Relaxed structures from a DFT study of an N dangling bond (backed by three Ga) near the interface of Si3N4 on GaN(1-100)

They can include metastable forms and reference structures, such as a clean host or a free molecule. Learned potentials proposed many of the starting structures, and made any amorphous part.

A reaction's end (Ga80H19N150Si50, net moment 1 μB), relaxed in r2SCAN:
299
Lattice="12.7344 0 0 0 10.3688 0 -0.7444 -0.0573 24.4299" pbc="T T T"
H 7.709 9.896 0.01
Ga 4.682 2.419 0.456
Ga 10.961 2.458 0.533
Ga 7.788 2.593 0.488
N 4.555 4.463 0.534
N 1.416 9.608 0.618
Ga 1.464 2.526 0.663
N 1.289 4.573 0.706
N 7.688 4.598 0.708
N 10.827 9.694 0.688
N 10.828 4.468 0.76
Ga 1.27 7.689 0.915
Ga 4.548 7.744 0.932
Ga 10.831 7.737 0.924
N 4.728 9.686 0.859
Ga 7.706 7.703 0.963
N 7.754 9.636 0.995
N 9.348 1.957 1.549
Ga 12.522 10.334 1.508
N 3.095 1.927 1.602
N 12.547 1.921 1.565
N 6.25 1.983 1.585
Ga 2.947 5.132 1.583
Ga 3.022 10.336 1.641
Ga 9.348 0.012 1.731
Ga 6.097 5.122 1.694
Ga 9.278 5.138 1.748
Ga 12.441 5.149 1.704
Ga 6.211 0.045 1.804
N 2.908 7.084 1.754
N 6.095 7.056 1.842
N 9.279 7.074 1.875
N 12.408 7.106 1.85
Ga 12.521 2.541 3.44
Ga 3.02 2.558 3.449
N 2.967 4.512 3.446
N 12.52 9.72 3.42
Ga 6.178 2.568 3.463
Ga 9.341 2.557 3.451
N 6.124 4.506 3.516
N 12.488 4.493 3.52
N 2.971 9.697 3.475
N 9.303 4.496 3.555
Ga 2.933 7.734 3.571
Ga 6.124 7.748 3.623
Ga 9.307 7.754 3.645
Ga 12.472 7.764 3.621
N 6.16 9.71 3.595
N 9.35 9.715 3.554
N 1.399 1.931 4.372
N 4.588 1.929 4.414
N 7.76 1.931 4.413
N 10.936 1.926 4.397
Ga 1.367 5.141 4.408
Ga 4.531 5.154 4.434
Ga 1.369 10.347 4.38
Ga 4.545 10.347 4.446
Ga 10.958 10.346 4.422
Ga 10.907 5.144 4.466
Ga 7.713 5.154 4.466
N 1.347 7.098 4.482
N 4.518 7.106 4.497
N 7.709 7.103 4.528
N 10.897 7.098 4.534
Ga 7.76 10.352 4.473
Ga 1.385 2.559 6.237
N 1.371 9.701 6.227
Ga 4.57 2.57 6.264
Ga 7.748 2.566 6.271
Ga 10.933 2.553 6.26
N 1.378 4.511 6.257
N 4.549 4.52 6.274
N 7.72 4.513 6.294
N 10.909 4.503 6.299
Ga 1.359 7.742 6.304
Ga 7.718 7.749 6.343
Ga 10.903 7.739 6.344
Ga 4.536 7.752 6.32
N 4.54 9.707 6.273
N 7.749 9.702 6.287
N 10.949 9.697 6.263
Ga 6.146 -0.015 7.166
N -0.199 1.917 7.187
N 2.971 1.933 7.185
N 6.155 1.939 7.21
N 9.343 1.921 7.195
Ga -0.217 5.135 7.196
Ga 9.31 5.141 7.227
Ga 2.962 5.154 7.206
Ga 6.134 5.159 7.223
N 2.946 7.107 7.223
N 6.123 7.113 7.244
N 9.303 7.093 7.246
N 12.506 7.09 7.219
Ga -0.197 10.332 7.188
Ga 2.945 10.347 7.178
Ga 9.351 10.337 7.174
Ga -0.193 2.533 9.048
Ga 2.98 2.582 9.033
Ga 9.343 2.55 9.05
N -0.211 4.484 9.032
Ga -0.245 7.723 9.042
Ga 2.949 7.755 9.045
N -0.184 9.679 9.024
N 2.957 9.71 9.01
N 6.149 9.723 8.976
N 9.342 9.678 8.984
Ga 6.161 2.591 9.066
N 2.982 4.53 9.052
N 6.143 4.534 9.061
N 9.291 4.498 9.065
Ga 9.282 7.724 9.077
Ga 6.13 7.768 9.075
Ga 4.564 0.032 9.869
Ga 7.754 -0.019 9.873
Ga 10.909 5.092 9.947
N 10.889 7.045 9.936
N 1.349 7.09 9.944
Ga 10.933 10.287 9.909
N 1.417 1.906 9.989
N 7.759 1.943 9.997
N 10.946 1.873 9.967
N 4.553 1.99 10.007
Ga 1.376 5.131 9.961
Ga 4.574 5.174 10.014
Ga 7.707 5.154 10.042
N 4.531 7.126 9.98
N 7.691 7.104 10.037
Ga 1.394 10.321 9.992
N 7.756 9.683 11.64
N 4.614 9.778 11.641
Ga 1.294 7.733 11.747
N 10.945 9.583 11.689
Ga 1.457 2.522 11.832
Ga 10.974 2.455 11.824
N 10.9 4.397 11.751
N 1.405 4.467 11.783
Ga 10.83 7.642 11.758
Ga 4.486 7.82 11.78
Ga 7.798 2.596 11.859
Ga 4.564 2.672 11.87
N 7.658 4.548 11.904
N 4.607 4.619 11.881
Ga 7.648 7.76 11.894
N 1.43 9.69 11.853
Ga 6.224 0.049 12.545
N 6.172 1.97 12.649
N -0.304 6.959 12.629
Ga 9.358 10.144 12.621
N -0.097 1.848 12.748
Ga -0.236 4.96 12.706
N 2.853 7.103 12.704
N 9.382 1.733 12.789
Ga 9.332 4.959 12.785
Ga 2.941 5.168 12.763
N 9.269 6.942 12.765
Ga -0.231 10.244 12.751
Ga 3.136 10.334 12.764
N 5.999 7.37 12.935
N 3.033 1.927 12.974
Ga 6.12 5.3 13.04
H 6.163 2.148 13.656
N 3.84 9.172 14.145
H 11.961 9.892 14.137
Si 2.668 7.986 14.228
N 8.963 9.203 14.211
N -0.31 4.04 14.345
Si -0.298 7.42 14.295
N 9.298 3.884 14.368
N 3.164 4.346 14.413
Si 9.279 7.546 14.443
Si 5.452 8.559 14.359
N 6.368 9.976 14.374
Si 9.581 2.193 14.509
Si -0.105 2.379 14.456
Si 2.912 2.659 14.644
N 1.054 8.454 14.611
N 6.02 4.998 14.989
N 10.883 7.515 14.961
N 11.167 1.779 15.126
Si 7.874 10.046 15.189
N 1.402 2.142 15.391
N 0.292 6.285 15.412
Si 4.476 4.421 15.519
N 8.425 6.327 15.493
H 11.171 0.861 15.556
N 8.579 1.235 15.629
N 2.874 7.15 15.689
N 4.275 2.649 15.8
Si -0.355 4.823 15.844
N 5.573 7.576 15.754
Si 9.181 4.687 15.851
Si 6.762 6.309 16.032
H 10.939 7.3 15.95
Si 1.271 7.444 16.092
H 7.329 3.518 16.441
N 10.78 4.855 16.506
N 7.687 9.05 16.552
Si 4.191 7.114 16.691
H 6.711 8.808 16.694
N 2.23 0.107 16.893
N 8.25 3.567 16.879
N 4.259 5.368 16.981
Si 1.62 1.755 17.135
H 1.599 4.861 17.096
N 0.656 4.505 17.225
Si 8.65 1.891 17.297
Si 4.427 2.234 17.466
N 0.788 8.019 17.567
H 9.907 9.767 17.582
Si 1.036 9.719 17.845
N 6.606 6.253 17.896
N 12.043 9.954 17.929
N 4.785 0.592 18.027
Si 8.533 9.466 17.954
N 2.853 2.517 18.137
Si 10.861 5.353 18.112
N 3.84 8.095 18.081
Si 3.426 9.839 18.102
N 5.625 3.284 18.233
Si 5.364 5.085 18.246
N 7.742 0.67 18.311
N 0.24 2.008 18.263
N 10.104 2.125 18.272
N 10.896 7.046 18.29
Si 12.074 8.219 18.466
Si 11.508 1.055 18.699
Si 0.378 3.709 18.719
H 2.307 6.207 18.853
Si 6.211 0.267 19.026
N 9.333 5.135 18.969
N 8.459 8.076 18.97
N 11.585 4.24 19.228
N 2.079 9.845 19.236
Si 6.858 7.499 19.268
Si 9.976 3.529 19.403
Si 9.54 6.842 19.393
Si 3.403 6.995 19.409
N 6.044 8.998 19.407
N 4.732 5.831 19.698
Si 5.808 2.767 19.901
Si 2.768 2.881 19.859
N 1.577 4.167 19.916
H 7.528 4.341 19.883
N -0.166 8.369 20.079
H 5.311 8.919 20.108
N 11.057 0.468 20.351
N 6.018 1.167 20.509
N 4.325 3.256 20.503
Si 1.467 8.929 20.519
N 6.985 3.822 20.577
N 2.811 7.831 20.813
N 9.483 2.842 20.935
N 2.145 1.806 21.015
H -0.62 3.426 20.965
N 9.996 6.879 21.008
N 6.848 7.178 20.985
Si 4.762 4.792 21.11
H 10.712 6.176 21.207
Si 11.849 9.508 21.177
H 6.993 6.219 21.262
H 2.837 1.188 21.422
Si 10.679 1.734 21.534
N -0.582 2.554 21.476
Si 1.743 4.98 21.467
N 0.676 9.77 21.814
Si 8.055 3.239 21.866
N 3.343 5.204 21.883
Si 0.978 2.324 22.148
Si 5.876 0.984 22.286
N 1.149 6.391 22.357
Si 9.784 7.833 22.378
Si 6.908 8.226 22.42
H 11.558 3.887 22.489
Si 2.61 7.453 22.505
N 10.92 9.11 22.532
N 8.475 8.973 22.575
N 1.218 3.92 22.673
N 5.574 4.817 22.685
N 5.722 9.567 22.661
N 7.144 2.073 22.909
N 8.446 4.598 22.863
N 11.448 4.832 22.869
N 2.675 9.18 23.111
N 10.286 1.36 23.194
N 4.432 1.251 23.302
Si 0.327 5.195 23.435
Si 4.068 5.283 23.434
Si 1.2 10.077 23.385
Si 9.72 10.078 23.383
H 8.304 0.71 23.545
Si 6.982 5.317 23.527
Si 4.174 9.914 23.535
N 1.019 1.39 23.559
Si 9.951 5.162 23.585
N 6.867 7.01 23.649
N 9.901 6.825 23.728
N 3.739 6.919 23.678
H 0.013 6.799 24.097

A reaction's end (Ga80H19N150Si50, net moment 1 μB), relaxed in r2SCAN:
299
Lattice="12.7344 0 0 0 10.3688 0 -0.7444 -0.0573 24.4299" pbc="T T T"
H 7.71 9.897 0.013
Ga 4.681 2.419 0.459
Ga 10.96 2.458 0.536
Ga 7.787 2.594 0.491
N 4.554 4.464 0.537
N 1.416 9.608 0.621
Ga 1.464 2.526 0.666
N 1.288 4.573 0.709
N 7.688 4.598 0.711
N 10.826 9.695 0.692
N 10.827 4.468 0.763
Ga 1.27 7.689 0.918
Ga 4.548 7.744 0.935
Ga 10.831 7.738 0.927
N 4.727 9.687 0.862
Ga 7.706 7.703 0.966
N 7.754 9.636 0.999
Ga 12.521 10.334 1.512
N 3.094 1.928 1.605
N 12.547 1.921 1.569
N 6.25 1.983 1.589
N 9.348 1.957 1.552
Ga 2.947 5.132 1.586
Ga 3.022 10.336 1.644
Ga 9.347 0.012 1.734
Ga 6.097 5.123 1.697
Ga 12.44 5.15 1.707
Ga 6.211 0.045 1.807
Ga 9.278 5.139 1.752
N 2.907 7.084 1.758
N 6.095 7.056 1.845
N 9.279 7.074 1.878
N 12.408 7.106 1.854
Ga 12.521 2.541 3.444
N 2.966 4.512 3.449
N 12.52 9.721 3.423
Ga 3.02 2.559 3.452
Ga 6.178 2.568 3.466
Ga 9.341 2.557 3.454
N 6.124 4.506 3.52
N 12.488 4.493 3.523
N 2.971 9.697 3.479
N 9.302 4.496 3.558
Ga 2.932 7.734 3.574
Ga 6.124 7.749 3.627
Ga 9.307 7.754 3.648
Ga 12.472 7.764 3.624
N 6.16 9.71 3.599
N 9.35 9.716 3.558
N 1.398 1.932 4.375
N 4.588 1.929 4.417
N 7.76 1.932 4.417
N 10.935 1.927 4.4
Ga 1.367 5.141 4.411
Ga 4.53 5.154 4.438
Ga 1.369 10.348 4.383
Ga 4.545 10.348 4.449
Ga 10.957 10.347 4.426
Ga 10.907 5.144 4.469
Ga 7.713 5.154 4.469
N 1.347 7.098 4.486
N 4.518 7.106 4.5
N 7.708 7.104 4.532
N 10.896 7.099 4.537
Ga 7.76 10.352 4.477
Ga 1.384 2.559 6.24
N 1.371 9.701 6.231
Ga 4.57 2.57 6.267
Ga 7.748 2.566 6.274
Ga 10.933 2.554 6.264
N 1.378 4.511 6.26
N 4.549 4.52 6.278
N 7.72 4.513 6.298
N 10.909 4.503 6.302
Ga 1.359 7.742 6.307
Ga 7.718 7.749 6.346
Ga 10.902 7.74 6.348
Ga 4.536 7.752 6.324
N 4.54 9.707 6.276
N 7.749 9.703 6.291
N 10.948 9.698 6.267
Ga 6.145 -0.015 7.169
N -0.199 1.917 7.191
N 2.971 1.933 7.189
N 6.154 1.94 7.213
N 9.343 1.922 7.199
Ga -0.217 5.135 7.2
Ga 9.309 5.141 7.23
Ga 2.961 5.154 7.209
Ga 6.134 5.16 7.227
N 2.946 7.107 7.226
N 6.122 7.113 7.248
N 9.303 7.094 7.25
N 12.506 7.09 7.222
Ga -0.198 10.332 7.191
Ga 2.945 10.347 7.181
Ga 9.351 10.337 7.177
Ga 2.98 2.582 9.036
N -0.212 4.484 9.035
Ga -0.245 7.724 9.046
Ga 2.949 7.755 9.048
N -0.185 9.68 9.027
N 2.956 9.71 9.013
N 6.149 9.723 8.979
N 9.342 9.679 8.987
Ga -0.194 2.534 9.051
Ga 6.161 2.591 9.07
Ga 9.343 2.551 9.053
N 2.982 4.53 9.055
N 6.142 4.534 9.064
N 9.291 4.498 9.068
Ga 9.282 7.725 9.081
Ga 6.129 7.769 9.078
Ga 4.564 0.032 9.873
Ga 7.754 -0.019 9.876
N 10.888 7.045 9.94
N 1.349 7.09 9.947
Ga 10.933 10.287 9.912
N 1.416 1.907 9.992
N 7.759 1.943 10.001
N 10.946 1.873 9.971
N 4.552 1.991 10.01
Ga 1.376 5.131 9.964
Ga 10.909 5.093 9.951
Ga 4.573 5.175 10.017
Ga 7.707 5.154 10.045
N 4.53 7.126 9.984
N 7.691 7.105 10.04
Ga 1.394 10.322 9.995
N 7.756 9.683 11.643
N 4.613 9.778 11.645
N 10.945 9.583 11.692
Ga 1.457 2.523 11.836
Ga 10.973 2.455 11.828
N 10.9 4.397 11.754
N 1.405 4.467 11.786
Ga 10.83 7.642 11.762
Ga 1.294 7.734 11.751
Ga 4.486 7.821 11.784
Ga 7.798 2.596 11.863
Ga 4.564 2.672 11.873
N 7.658 4.548 11.907
N 4.607 4.619 11.884
Ga 7.648 7.76 11.897
N 1.429 9.69 11.856
Ga 6.224 0.049 12.548
N -0.304 6.96 12.632
Ga 9.358 10.144 12.624
N 6.172 1.971 12.652
Ga -0.237 4.96 12.709
N 2.852 7.103 12.707
N 9.382 1.734 12.792
N -0.097 1.848 12.751
Ga 9.332 4.96 12.788
Ga 2.94 5.168 12.766
N 9.269 6.943 12.769
Ga -0.231 10.244 12.754
Ga 3.136 10.334 12.767
N 5.999 7.371 12.938
N 3.033 1.927 12.977
Ga 6.12 5.301 13.044
H 6.162 2.149 13.659
N 3.839 9.172 14.148
H 11.96 9.892 14.141
Si 2.668 7.987 14.231
N 8.962 9.204 14.214
N -0.31 4.04 14.349
Si -0.298 7.42 14.299
N 9.297 3.884 14.371
N 3.164 4.347 14.417
Si 9.278 7.546 14.446
Si 5.452 8.56 14.363
N 6.368 9.976 14.377
Si 9.58 2.193 14.512
Si -0.105 2.38 14.459
Si 2.912 2.659 14.647
N 1.054 8.454 14.615
N 6.02 4.998 14.992
N 10.883 7.516 14.964
N 11.166 1.779 15.13
Si 7.874 10.046 15.192
N 1.402 2.142 15.394
N 0.291 6.285 15.415
Si 4.476 4.421 15.523
N 8.424 6.327 15.497
H 11.17 0.861 15.56
N 8.579 1.235 15.632
N 2.874 7.15 15.692
N 4.275 2.649 15.804
Si -0.355 4.823 15.848
N 5.572 7.576 15.758
Si 9.181 4.687 15.855
Si 6.762 6.309 16.035
H 10.939 7.301 15.954
Si 1.271 7.444 16.095
H 7.329 3.519 16.444
N 10.78 4.855 16.509
N 7.686 9.051 16.555
Si 4.191 7.114 16.694
H 6.71 8.81 16.698
N 2.23 0.107 16.896
N 8.249 3.567 16.882
N 4.259 5.368 16.984
Si 1.62 1.755 17.138
H 1.599 4.861 17.099
N 0.656 4.505 17.228
Si 8.649 1.891 17.301
Si 4.427 2.234 17.469
N 0.788 8.019 17.57
H 9.906 9.767 17.585
Si 1.036 9.72 17.848
N 6.606 6.253 17.899
N 12.043 9.954 17.932
N 4.784 0.592 18.03
Si 8.533 9.466 17.957
N 2.853 2.517 18.14
Si 10.86 5.354 18.115
N 3.84 8.095 18.084
Si 3.426 9.839 18.105
N 5.625 3.284 18.236
Si 5.364 5.085 18.249
N 7.742 0.67 18.315
N 0.24 2.008 18.267
N 10.104 2.125 18.275
N 10.895 7.047 18.293
Si 12.074 8.22 18.469
Si 11.508 1.056 18.702
Si 0.378 3.709 18.722
H 2.307 6.207 18.855
Si 6.211 0.268 19.029
N 9.333 5.136 18.972
N 8.459 8.077 18.973
N 11.585 4.241 19.231
N 2.079 9.845 19.239
Si 6.858 7.5 19.271
Si 9.976 3.53 19.406
Si 9.54 6.843 19.396
Si 3.402 6.995 19.412
N 6.044 8.998 19.41
N 4.732 5.831 19.701
Si 5.808 2.767 19.904
Si 2.768 2.881 19.862
N 1.577 4.167 19.919
H 7.529 4.341 19.885
N -0.166 8.369 20.082
H 5.311 8.919 20.111
N 11.056 0.468 20.354
N 6.018 1.168 20.512
N 4.325 3.256 20.505
Si 1.467 8.93 20.522
N 6.985 3.821 20.58
N 2.81 7.831 20.816
N 9.484 2.843 20.939
N 2.147 1.806 21.019
H -0.62 3.426 20.968
N 9.996 6.88 21.011
N 6.848 7.179 20.988
Si 4.762 4.792 21.113
H 10.711 6.177 21.21
Si 11.849 9.508 21.18
H 6.993 6.219 21.265
H 2.84 1.192 21.428
Si 10.679 1.733 21.537
N -0.581 2.552 21.476
Si 1.742 4.98 21.47
N 0.676 9.77 21.817
Si 8.055 3.24 21.869
N 3.342 5.203 21.887
Si 0.978 2.323 22.151
Si 5.875 0.984 22.289
N 1.149 6.391 22.36
Si 9.783 7.834 22.381
Si 6.908 8.226 22.424
H 11.557 3.887 22.491
Si 2.61 7.453 22.508
N 10.92 9.11 22.535
N 8.474 8.973 22.579
N 1.217 3.919 22.676
N 5.574 4.817 22.688
N 5.722 9.567 22.663
N 7.145 2.073 22.913
N 8.446 4.598 22.866
N 11.448 4.832 22.871
N 2.675 9.18 23.114
N 10.286 1.361 23.197
N 4.432 1.251 23.305
Si 0.326 5.195 23.438
Si 4.068 5.283 23.438
Si 1.199 10.077 23.388
Si 9.72 10.079 23.386
H 8.302 0.712 23.547
Si 6.982 5.317 23.53
Si 4.174 9.914 23.538
N 1.019 1.39 23.563
Si 9.95 5.162 23.588
N 9.9 6.825 23.731
N 3.738 6.918 23.681
N 6.867 7.01 23.652
H 0.012 6.798 24.1

A reaction's end (Ga80H19N150Si50, net moment 1 μB), relaxed in r2SCAN under constraints:
299
Lattice="12.7344 0 0 0 10.3688 0 -0.7444 -0.0573 24.4299" pbc="T T T"
Ga 4.67 2.42 0.449
Ga 10.935 2.431 0.53
Ga 7.771 2.612 0.471
N 4.551 4.462 0.53
N 1.42 9.6 0.619
Ga 1.458 2.522 0.665
N 1.287 4.567 0.703
N 7.687 4.612 0.707
N 10.834 9.681 0.699
N 10.823 4.448 0.755
Ga 1.272 7.681 0.916
Ga 4.55 7.745 0.935
Ga 10.831 7.719 0.938
N 4.731 9.687 0.86
Ga 7.708 7.688 0.974
N 7.77 9.569 1.203
Ga 12.535 10.325 1.521
N 3.088 1.924 1.604
N 12.536 1.911 1.56
N 6.243 1.991 1.579
N 9.332 1.95 1.558
Ga 2.946 5.129 1.582
Ga 3.025 10.333 1.642
Ga 6.092 5.117 1.695
Ga 12.439 5.136 1.701
Ga 9.374 0.012 1.779
Ga 6.207 0.06 1.799
Ga 9.28 5.124 1.753
N 6.089 7.046 1.847
N 2.908 7.08 1.757
N 9.287 7.055 1.888
N 12.412 7.094 1.856
Ga 12.518 2.535 3.44
Ga 3.019 2.556 3.45
N 2.967 4.509 3.446
N 12.525 9.713 3.428
Ga 6.177 2.564 3.464
Ga 9.338 2.552 3.458
N 6.124 4.501 3.519
N 12.488 4.486 3.52
N 2.973 9.693 3.477
N 9.303 4.489 3.562
Ga 2.934 7.73 3.574
Ga 6.124 7.748 3.623
Ga 12.475 7.754 3.627
N 6.155 9.711 3.605
N 9.371 9.705 3.598
Ga 9.312 7.744 3.655
N 1.397 1.927 4.373
N 4.586 1.927 4.416
N 7.758 1.925 4.417
N 10.937 1.921 4.402
Ga 1.368 5.136 4.409
Ga 4.531 5.151 4.436
Ga 1.374 10.343 4.385
Ga 10.975 10.343 4.447
Ga 10.909 5.137 4.47
Ga 7.712 5.15 4.469
N 1.35 7.093 4.487
N 4.519 7.103 4.5
N 7.708 7.1 4.532
N 10.902 7.09 4.542
Ga 4.541 10.346 4.452
Ga 7.761 10.345 4.481
Ga 1.384 2.555 6.239
N 1.373 9.697 6.233
Ga 4.57 2.568 6.266
Ga 7.747 2.562 6.274
Ga 10.934 2.55 6.266
N 1.379 4.507 6.258
N 4.549 4.518 6.276
N 7.72 4.509 6.297
N 10.91 4.498 6.304
Ga 1.361 7.738 6.308
Ga 4.537 7.749 6.323
Ga 7.718 7.745 6.347
N 4.54 9.704 6.278
N 7.749 9.698 6.295
N 10.956 9.692 6.281
Ga 10.906 7.734 6.352
Ga 6.146 -0.018 7.171
N -0.197 1.914 7.192
N 2.971 1.93 7.188
N 6.154 1.937 7.213
N 9.343 1.918 7.199
Ga -0.216 5.131 7.2
Ga 9.31 5.137 7.23
Ga 2.962 5.151 7.208
Ga 6.135 5.156 7.226
N 2.947 7.104 7.226
N 6.123 7.11 7.248
N 12.509 7.086 7.225
Ga -0.191 10.329 7.199
Ga 2.947 10.344 7.183
Ga 9.352 10.333 7.18
N 9.304 7.09 7.25
Ga 2.98 2.58 9.036
N -0.211 4.482 9.036
Ga -0.244 7.721 9.048
Ga 2.95 7.753 9.049
N -0.182 9.676 9.033
N 2.957 9.708 9.015
N 6.149 9.721 8.981
N 9.343 9.675 8.99
Ga -0.193 2.531 9.053
Ga 9.343 2.548 9.053
Ga 6.161 2.589 9.069
N 2.982 4.528 9.054
N 6.143 4.532 9.064
N 9.291 4.495 9.068
Ga 9.283 7.722 9.081
Ga 6.13 7.766 9.078
Ga 4.564 0.031 9.873
Ga 7.754 -0.021 9.877
N 10.889 7.043 9.94
N 1.35 7.088 9.948
Ga 10.934 10.285 9.914
N 1.417 1.905 9.993
N 7.759 1.941 10
N 10.947 1.871 9.971
N 4.552 1.989 10.01
Ga 1.377 5.129 9.964
Ga 10.909 5.09 9.95
Ga 4.574 5.173 10.017
Ga 7.707 5.152 10.045
N 4.531 7.124 9.983
N 7.691 7.102 10.04
Ga 1.396 10.32 9.999
N 7.756 9.682 11.644
N 4.613 9.778 11.645
N 10.946 9.581 11.694
Ga 1.457 2.522 11.836
Ga 10.973 2.453 11.827
N 10.899 4.396 11.753
N 1.405 4.466 11.786
Ga 10.83 7.64 11.762
Ga 1.294 7.733 11.751
Ga 4.487 7.82 11.782
Ga 7.798 2.595 11.862
Ga 4.564 2.672 11.873
N 7.657 4.547 11.907
N 4.607 4.618 11.884
Ga 7.648 7.758 11.897
N 1.43 9.69 11.859
Ga 6.224 0.049 12.547
N -0.304 6.958 12.632
Ga 9.358 10.143 12.625
N 6.172 1.97 12.652
Ga -0.237 4.959 12.708
N 2.854 7.103 12.704
N 9.382 1.732 12.791
N -0.098 1.847 12.751
Ga 9.332 4.958 12.788
Ga 2.94 5.169 12.764
N 9.269 6.941 12.768
Ga -0.231 10.243 12.756
Ga 3.136 10.335 12.768
N 5.999 7.37 12.937
N 3.032 1.928 12.978
Ga 6.12 5.3 13.044
H 6.162 2.148 13.658
N 3.839 9.172 14.148
H 11.962 9.894 14.144
Si 2.668 7.986 14.228
N 8.963 9.201 14.215
N -0.313 4.04 14.348
Si -0.298 7.417 14.298
N 9.296 3.883 14.371
N 3.162 4.35 14.416
Si 9.279 7.544 14.446
Si 5.452 8.559 14.36
N 6.368 9.976 14.375
Si 9.579 2.192 14.511
Si -0.107 2.38 14.459
Si 2.909 2.663 14.647
N 1.054 8.452 14.612
N 6.02 4.999 14.993
N 10.883 7.513 14.964
N 11.165 1.778 15.129
Si 7.873 10.044 15.191
N 1.399 2.145 15.394
N 0.291 6.283 15.416
Si 4.474 4.424 15.522
N 8.425 6.326 15.496
H 11.169 0.86 15.558
N 8.578 1.234 15.629
N 2.875 7.149 15.687
N 4.272 2.652 15.8
Si -0.358 4.821 15.847
N 5.573 7.577 15.755
Si 9.18 4.685 15.855
Si 6.763 6.312 16.037
H 10.939 7.299 15.953
Si 1.273 7.442 16.092
H 7.326 3.518 16.446
N 10.779 4.85 16.51
N 7.685 9.049 16.554
Si 4.191 7.116 16.69
H 6.708 8.811 16.698
N 2.227 0.109 16.89
N 8.248 3.565 16.881
N 4.259 5.373 16.984
Si 1.615 1.755 17.139
H 1.589 4.866 17.111
N 0.647 4.504 17.232
Si 8.647 1.889 17.298
Si 4.422 2.238 17.464
N 0.792 8.019 17.567
H 9.905 9.768 17.578
Si 1.037 9.72 17.846
N 6.609 6.259 17.899
N 12.043 9.949 17.937
N 4.784 0.596 18.018
Si 8.532 9.467 17.954
N 2.849 2.518 18.139
Si 10.863 5.345 18.117
N 3.841 8.098 18.078
Si 3.429 9.841 18.095
N 5.619 3.291 18.227
Si 5.367 5.093 18.247
N 7.74 0.671 18.309
N 0.233 2.004 18.269
N 10.1 2.119 18.275
N 10.901 7.04 18.293
Si 12.08 8.213 18.467
Si 11.499 1.048 18.705
Si 0.371 3.705 18.724
H 2.316 6.207 18.858
Si 6.207 0.276 19.023
N 9.331 5.133 18.966
N 8.462 8.078 18.971
N 11.578 4.23 19.24
N 2.087 9.848 19.233
Si 6.858 7.51 19.282
Si 9.964 3.524 19.406
Si 9.54 6.839 19.387
Si 3.411 7.001 19.41
N 6.041 9.007 19.41
N 4.746 5.848 19.703
Si 5.8 2.78 19.894
Si 2.762 2.886 19.861
N 1.571 4.171 19.915
H 7.506 4.37 19.853
N -0.149 8.363 20.077
H 5.332 8.934 20.136
N 11.037 0.449 20.359
N 6.013 1.183 20.5
N 4.318 3.267 20.501
Si 1.481 8.929 20.515
N 6.963 3.864 20.557
N 2.82 7.834 20.815
N 9.451 2.838 20.93
N 2.112 1.815 21.004
H 12.066 3.357 20.965
N 10.003 6.866 21.001
N 6.87 7.216 21.006
Si 4.771 4.803 21.111
H 10.716 6.157 21.193
Si 11.87 9.501 21.171
H 7.011 6.258 21.29
H 2.76 1.131 21.369
N -0.64 2.525 21.543
Si 1.741 4.979 21.466
Si 10.613 1.703 21.552
N 0.695 9.785 21.802
Si 8.022 3.27 21.852
N 3.342 5.204 21.882
Si 0.951 2.317 22.153
Si 5.856 1.022 22.282
N 1.151 6.39 22.358
Si 9.806 7.806 22.376
Si 6.937 8.272 22.445
H 11.556 3.885 22.486
Si 2.613 7.453 22.506
N 10.992 9.048 22.546
N 8.534 8.992 22.591
N 1.204 3.916 22.663
N 5.576 4.851 22.686
N 5.733 9.592 22.659
N 7.072 2.169 22.874
N 8.442 4.619 22.853
N 11.444 4.834 22.865
N 2.683 9.181 23.112
N 10.13 1.307 23.188
N 4.412 1.257 23.301
Si 0.321 5.194 23.431
Si 4.066 5.288 23.434
Si 9.815 10.001 23.384
Si 1.208 10.075 23.384
Si 6.986 5.338 23.527
Si 4.187 9.918 23.535
N 1.01 1.384 23.565
Si 9.948 5.153 23.585
N 9.899 6.815 23.738
N 3.736 6.92 23.683
N 6.885 7.035 23.654
H 7.845 0.672 23.756
H 0.009 6.793 24.099
H 7.648 0.054 24.173
